Relaxed crystal structures

K2SnSb2Se6 (P-3), relaxed in r2SCAN+rVV10:
{"group": "P-3", "cell": {"a": 7.176, "c": 7.472}, "sites": [["K", "2d", "1/3", "2/3", 0.429], ["Sn", "1a", 0, 0, 0], ["Sb", "2d", "1/3", "2/3", 0.962], ["Se", "6g", 0.0807, 0.3283, 0.7748]]}
